Relaxed structures from a DFT study of CH3CH2CH2CH2 adsorbed on Mo/Si-terminated tetragonal MoSi2(110)

They can include metastable forms and reference structures, such as a clean host or a free molecule. Learned potentials proposed many of the starting structures, and made any amorphous part.

A slab (C4H9Mo28Si56), relaxed in rev-vdW-DF2 with the first 42 atoms held:
97
Lattice="12.0174 0 0 -6.0044 10.4182 0 0 0 25" pbc="T T F"
Si 10.746 0.245 6
Mo 8.155 0.744 6
Si 5.564 1.243 6
Si 3.021 1.733 6
Mo 0.43 2.232 6
Si 9.857 2.732 6
Si 7.314 3.222 6
Mo 4.723 3.721 6
Si 2.132 4.22 6
Si -0.411 4.71 6
Mo -3.002 5.209 6
Si 6.424 5.708 6
Si 3.881 6.198 6
Mo 1.29 6.697 6
Si -1.301 7.197 6
Si -3.844 7.686 6
Mo 5.583 8.186 6
Si 2.992 8.685 6
Si 0.449 9.175 6
Mo -2.142 9.674 6
Si -4.733 10.173 6
Mo 0 0 8.274
Si 9.426 0.499 8.274
Si 6.884 0.989 8.274
Mo 4.293 1.488 8.274
Si 1.702 1.988 8.274
Si -0.841 2.477 8.274
Mo 8.585 2.977 8.274
Si 5.994 3.476 8.274
Si 3.451 3.966 8.274
Mo 0.86 4.465 8.274
Si -1.731 4.964 8.274
Si 7.744 5.454 8.274
Mo 5.153 5.953 8.274
Si 2.562 6.452 8.274
Si 0.019 6.942 8.274
Mo -2.572 7.441 8.274
Si 6.854 7.941 8.274
Si 4.312 8.431 8.274
Mo 1.721 8.93 8.274
Si -0.871 9.429 8.274
Si -3.413 9.919 8.274
Mo 8.159 0.744 10.539
Si 5.554 1.246 10.543
Mo 0.436 2.233 10.506
Mo 4.723 3.72 10.52
Mo 9.011 5.207 10.52
Mo 1.288 6.702 10.521
Mo 5.581 8.184 10.517
Mo -2.148 9.671 10.51
Si 10.747 0.25 10.574
Si 3.016 1.733 10.564
Si 9.853 2.732 10.579
Si 7.312 3.224 10.583
Si 2.134 4.223 10.566
Si -0.414 4.709 10.567
Si 6.423 5.709 10.573
Si 3.879 6.201 10.573
Si -1.3 7.194 10.572
Si -3.848 7.682 10.566
Si 2.992 8.691 10.575
Si 0.442 9.17 10.561
Si -4.73 10.169 10.561
Mo 0.014 0.002 12.705
Si 6.82 0.961 12.723
Mo 4.288 1.48 12.71
Mo 0.864 4.462 12.717
Mo 5.151 5.957 12.73
Mo -2.582 7.435 12.716
Mo 1.704 8.922 12.73
Si 1.687 1.993 12.819
Si -0.793 2.464 12.776
Mo 8.602 2.989 12.76
Si 3.483 3.955 12.826
Si -1.749 4.962 12.829
Si 7.766 5.434 12.826
Si 2.53 6.452 12.827
Si 0.034 6.917 12.831
Si 6.835 7.945 12.82
Si 4.335 8.444 12.817
Si -0.914 9.413 12.817
Si -3.394 9.915 12.823
Si 5.97 3.479 12.857
Si 9.426 0.462 13.04
C 9.084 1.28 14.803
H 8.83 2.405 14.758
H 1.806 9.092 14.853
H 10.082 1.309 15.278
H 7.018 0.973 15.393
C 8.023 0.667 15.73
H 4.209 9.252 15.702
C 2.051 9.564 15.854
H 3.324 7.888 16.413
C 3.365 8.985 16.358
H 1.214 9.234 16.492
H 8.145 1.099 16.742
H 3.588 9.37 17.366

A slab (C4H9Mo28Si56), relaxed in rev-vdW-DF2 with the first 42 atoms held:
97
Lattice="12.0174 0 0 -6.0044 10.4182 0 0 0 25" pbc="T T F"
Si 10.746 0.245 6
Mo 8.155 0.744 6
Si 5.564 1.243 6
Si 3.021 1.733 6
Mo 0.43 2.232 6
Si 9.857 2.732 6
Si 7.314 3.222 6
Mo 4.723 3.721 6
Si 2.132 4.22 6
Si -0.411 4.71 6
Mo -3.002 5.209 6
Si 6.424 5.708 6
Si 3.881 6.198 6
Mo 1.29 6.697 6
Si -1.301 7.197 6
Si -3.844 7.686 6
Mo 5.583 8.186 6
Si 2.992 8.685 6
Si 0.449 9.175 6
Mo -2.142 9.674 6
Si -4.733 10.173 6
Mo 0 0 8.274
Si 9.426 0.499 8.274
Si 6.884 0.989 8.274
Mo 4.293 1.488 8.274
Si 1.702 1.988 8.274
Si -0.841 2.477 8.274
Mo 8.585 2.977 8.274
Si 5.994 3.476 8.274
Si 3.451 3.966 8.274
Mo 0.86 4.465 8.274
Si -1.731 4.964 8.274
Si 7.744 5.454 8.274
Mo 5.153 5.953 8.274
Si 2.562 6.452 8.274
Si 0.019 6.942 8.274
Mo -2.572 7.441 8.274
Si 6.854 7.941 8.274
Si 4.312 8.431 8.274
Mo 1.721 8.93 8.274
Si -0.871 9.429 8.274
Si -3.413 9.919 8.274
Mo 8.169 0.736 10.508
Mo 0.433 2.231 10.51
Mo 4.725 3.723 10.52
Mo -2.998 5.214 10.508
Mo 1.295 6.701 10.523
Mo 5.589 8.182 10.517
Mo -2.147 9.673 10.517
Si 10.74 0.245 10.568
Si 5.574 1.241 10.602
Si 3.018 1.735 10.56
Si 9.856 2.734 10.564
Si 7.319 3.206 10.577
Si 2.134 4.217 10.568
Si -0.413 4.709 10.566
Si 6.428 5.703 10.565
Si 3.882 6.198 10.575
Si -1.295 7.201 10.566
Si -3.842 7.686 10.567
Si 2.994 8.685 10.568
Si 0.454 9.191 10.574
Si -4.735 10.174 10.572
Mo 11.999 0 12.724
Mo 4.254 1.491 12.718
Mo 8.595 3 12.721
Mo 0.858 4.461 12.718
Mo 5.162 5.944 12.727
Mo -2.564 7.446 12.72
Mo 1.722 8.913 12.741
Si 9.35 0.54 12.815
Si 1.672 1.981 12.818
Si -0.819 2.474 12.804
Si 5.989 3.415 12.804
Si 3.475 3.975 12.819
Si -1.754 4.969 12.814
Si 7.764 5.469 12.802
Si 2.534 6.442 12.826
Si 0.032 6.927 12.812
Si 6.832 7.945 12.821
Si 4.337 8.413 12.804
Si -0.869 9.474 12.791
Si -3.403 9.908 12.82
Si 6.886 0.998 13.355
H 2.179 8.957 14.702
C 6.7 0.978 15.294
H 5.688 0.593 15.524
H 6.72 2.031 15.626
H 0.696 8.7 15.72
C 1.726 9.091 15.738
H 8.757 0.564 15.86
C 7.743 0.164 16.058
H 2.604 7.186 16.328
C 2.618 8.242 16.636
H 3.66 8.594 16.599
H 7.575 0.279 17.145
H 2.276 8.299 17.68

A slab (C4H9Mo28Si56), relaxed in rev-vdW-DF2 with the first 42 atoms held:
97
Lattice="12.0174 0 0 -6.0044 10.4182 0 0 0 25" pbc="T T F"
Si 10.746 0.245 6
Mo 8.155 0.744 6
Si 5.564 1.243 6
Si 3.021 1.733 6
Mo 0.43 2.232 6
Si 9.857 2.732 6
Si 7.314 3.222 6
Mo 4.723 3.721 6
Si 2.132 4.22 6
Si -0.411 4.71 6
Mo -3.002 5.209 6
Si 6.424 5.708 6
Si 3.881 6.198 6
Mo 1.29 6.697 6
Si -1.301 7.197 6
Si -3.844 7.686 6
Mo 5.583 8.186 6
Si 2.992 8.685 6
Si 0.449 9.175 6
Mo -2.142 9.674 6
Si -4.733 10.173 6
Mo 0 0 8.274
Si 9.426 0.499 8.274
Si 6.884 0.989 8.274
Mo 4.293 1.488 8.274
Si 1.702 1.988 8.274
Si -0.841 2.477 8.274
Mo 8.585 2.977 8.274
Si 5.994 3.476 8.274
Si 3.451 3.966 8.274
Mo 0.86 4.465 8.274
Si -1.731 4.964 8.274
Si 7.744 5.454 8.274
Mo 5.153 5.953 8.274
Si 2.562 6.452 8.274
Si 0.019 6.942 8.274
Mo -2.572 7.441 8.274
Si 6.854 7.941 8.274
Si 4.312 8.431 8.274
Mo 1.721 8.93 8.274
Si -0.871 9.429 8.274
Si -3.413 9.919 8.274
Mo 8.156 0.745 10.513
Mo 0.433 2.243 10.526
Mo 4.728 3.731 10.523
Mo -3.003 5.209 10.524
Mo 1.285 6.693 10.518
Mo 5.579 8.171 10.53
Mo -2.143 9.671 10.513
Si 10.747 0.249 10.564
Si 5.566 1.238 10.561
Si 3.02 1.73 10.563
Si 9.857 2.732 10.574
Si 7.314 3.22 10.567
Si 2.129 4.221 10.562
Si -0.416 4.712 10.578
Si 6.425 5.707 10.586
Si 3.889 6.196 10.583
Si -1.302 7.197 10.574
Si -3.845 7.687 10.568
Si 2.993 8.687 10.566
Si 0.448 9.175 10.566
Si -4.734 10.175 10.563
Mo 0 0.004 12.71
Mo 4.295 1.481 12.704
Mo 8.578 2.975 12.722
Mo 0.872 4.473 12.741
Mo -2.578 7.448 12.723
Mo 1.721 8.928 12.715
Si 9.407 0.501 12.826
Si 6.903 0.987 12.822
Si 1.687 1.98 12.825
Si -0.818 2.476 12.833
Si 5.969 3.441 12.82
Si 3.473 3.938 12.793
Si 7.767 5.453 12.822
Si 2.533 6.472 12.78
Si 0.041 6.949 12.837
Si 6.833 7.97 12.822
Si 4.336 8.454 12.833
Si -0.891 9.421 12.82
Si -3.395 9.915 12.821
Si -1.767 4.971 12.852
Mo 5.13 5.942 12.852
H 1.127 4.816 14.959
C 4.977 5.965 15.139
H 3.453 3.842 15.204
H 2.87 6.541 15.278
H 5.592 5.118 15.495
H 5.509 6.877 15.45
C 3.604 5.914 15.827
C 1.512 4.423 15.942
C 3.033 4.499 15.991
H 1.129 3.403 16.077
H 1.038 5.082 16.687
H 3.663 6.384 16.828
H 3.393 4.059 16.937

A slab (C4H9Mo28Si56), relaxed in rev-vdW-DF2 with the first 42 atoms held:
97
Lattice="12.0174 0 0 -6.0044 10.4182 0 0 0 25" pbc="T T F"
Si 10.746 0.245 6
Mo 8.155 0.744 6
Si 5.564 1.243 6
Si 3.021 1.733 6
Mo 0.43 2.232 6
Si 9.857 2.732 6
Si 7.314 3.222 6
Mo 4.723 3.721 6
Si 2.132 4.22 6
Si -0.411 4.71 6
Mo -3.002 5.209 6
Si 6.424 5.708 6
Si 3.881 6.198 6
Mo 1.29 6.697 6
Si -1.301 7.197 6
Si -3.844 7.686 6
Mo 5.583 8.186 6
Si 2.992 8.685 6
Si 0.449 9.175 6
Mo -2.142 9.674 6
Si -4.733 10.173 6
Mo 0 0 8.274
Si 9.426 0.499 8.274
Si 6.884 0.989 8.274
Mo 4.293 1.488 8.274
Si 1.702 1.988 8.274
Si -0.841 2.477 8.274
Mo 8.585 2.977 8.274
Si 5.994 3.476 8.274
Si 3.451 3.966 8.274
Mo 0.86 4.465 8.274
Si -1.731 4.964 8.274
Si 7.744 5.454 8.274
Mo 5.153 5.953 8.274
Si 2.562 6.452 8.274
Si 0.019 6.942 8.274
Mo -2.572 7.441 8.274
Si 6.854 7.941 8.274
Si 4.312 8.431 8.274
Mo 1.721 8.93 8.274
Si -0.871 9.429 8.274
Si -3.413 9.919 8.274
Mo 8.153 0.751 10.524
Mo 0.428 2.231 10.518
Mo 4.716 3.718 10.509
Mo -2.998 5.208 10.54
Si 6.413 5.711 10.542
Mo 1.296 6.697 10.507
Mo 5.584 8.186 10.52
Mo -2.146 9.671 10.52
Si 10.744 0.247 10.574
Si 5.565 1.24 10.572
Si 3.017 1.729 10.565
Si 9.86 2.738 10.574
Si 7.306 3.217 10.561
Si 2.135 4.216 10.561
Si -0.409 4.715 10.573
Si 3.875 6.199 10.564
Si -1.305 7.197 10.579
Si -3.845 7.689 10.584
Si 2.994 8.688 10.566
Si 0.447 9.174 10.567
Si -4.735 10.174 10.572
Mo -0.001 0.004 12.731
Mo 4.282 1.48 12.717
Mo 8.568 2.969 12.73
Mo 0.875 4.467 12.705
Si 7.676 5.432 12.72
Mo 5.147 5.945 12.71
Mo 1.725 8.927 12.716
Si 9.394 0.499 12.828
Si 6.899 0.963 12.834
Si 1.685 1.992 12.816
Si -0.814 2.491 12.823
Si 5.948 3.458 12.816
Si 3.471 3.961 12.825
Si 2.547 6.458 12.819
Si 0.067 6.93 12.775
Mo -2.556 7.452 12.76
Si 4.343 8.42 12.827
Si -0.888 9.426 12.829
Si -3.391 9.897 12.826
Si 6.829 7.945 12.859
Si -1.729 4.923 13.023
H 8.391 3.201 14.761
C -2.074 5.718 14.793
H -2.321 6.844 14.766
H -1.071 5.728 15.26
H 7.891 5.45 15.474
C 8.876 3.556 15.726
C 8.902 5.082 15.725
H 9.894 3.136 15.75
H 7.965 1.865 16.753
C 8.008 2.96 16.828
H 6.979 3.347 16.767
H -2.92 5.425 16.758
H 8.411 3.221 17.819

A slab (C4H9Mo28Si56), relaxed in rev-vdW-DF2 with the first 42 atoms held:
97
Lattice="12.0174 0 0 -6.0044 10.4182 0 0 0 25" pbc="T T F"
Si 10.746 0.245 6
Mo 8.155 0.744 6
Si 5.564 1.243 6
Si 3.021 1.733 6
Mo 0.43 2.232 6
Si 9.857 2.732 6
Si 7.314 3.222 6
Mo 4.723 3.721 6
Si 2.132 4.22 6
Si -0.411 4.71 6
Mo -3.002 5.209 6
Si 6.424 5.708 6
Si 3.881 6.198 6
Mo 1.29 6.697 6
Si -1.301 7.197 6
Si -3.844 7.686 6
Mo 5.583 8.186 6
Si 2.992 8.685 6
Si 0.449 9.175 6
Mo -2.142 9.674 6
Si -4.733 10.173 6
Mo 0 0 8.274
Si 9.426 0.499 8.274
Si 6.884 0.989 8.274
Mo 4.293 1.488 8.274
Si 1.702 1.988 8.274
Si -0.841 2.477 8.274
Mo 8.585 2.977 8.274
Si 5.994 3.476 8.274
Si 3.451 3.966 8.274
Mo 0.86 4.465 8.274
Si -1.731 4.964 8.274
Si 7.744 5.454 8.274
Mo 5.153 5.953 8.274
Si 2.562 6.452 8.274
Si 0.019 6.942 8.274
Mo -2.572 7.441 8.274
Si 6.854 7.941 8.274
Si 4.312 8.431 8.274
Mo 1.721 8.93 8.274
Si -0.871 9.429 8.274
Si -3.413 9.919 8.274
Mo 8.154 0.744 10.52
Mo 0.424 2.232 10.506
Si 7.324 3.219 10.542
Mo 4.718 3.722 10.54
Mo -2.996 5.212 10.509
Mo 1.292 6.699 10.518
Mo 5.585 8.179 10.524
Mo -2.138 9.677 10.52
Si 10.744 0.242 10.566
Si 5.565 1.241 10.584
Si 3.025 1.733 10.579
Si 9.862 2.731 10.564
Si 2.129 4.215 10.573
Si -0.415 4.714 10.561
Si 6.431 5.713 10.561
Si 3.878 6.192 10.573
Si -1.297 7.201 10.565
Si -3.844 7.69 10.572
Si 2.994 8.683 10.574
Si 0.45 9.175 10.572
Si -4.731 10.174 10.567
Mo 12.013 0.004 12.716
Mo 8.59 2.985 12.71
Si 6.062 3.498 12.72
Mo 0.845 4.463 12.705
Mo 5.169 5.961 12.73
Mo -2.562 7.45 12.717
Mo 1.721 8.926 12.731
Si 9.394 0.51 12.827
Mo 4.276 1.478 12.76
Si 1.653 2 12.775
Si -0.827 2.472 12.819
Si -1.751 4.969 12.825
Si 7.789 5.472 12.816
Si 2.533 6.44 12.823
Si 0.035 6.939 12.816
Si 6.838 7.967 12.834
Si 4.344 8.432 12.828
Si -0.893 9.451 12.826
Si -3.396 9.922 12.829
Si 6.909 0.985 12.859
Si 3.448 4.007 13.021
H 4.042 2.089 14.767
C 3.792 3.214 14.793
H 5.34 5.735 14.761
H 2.788 3.202 15.258
H 5.842 3.49 15.478
C 4.829 3.855 15.726
C 4.85 5.381 15.723
H 3.83 5.798 15.74
H 4.632 3.514 16.76
H 6.739 5.602 16.777
C 5.708 5.984 16.83
H 5.745 7.08 16.751
H 5.299 5.724 17.818
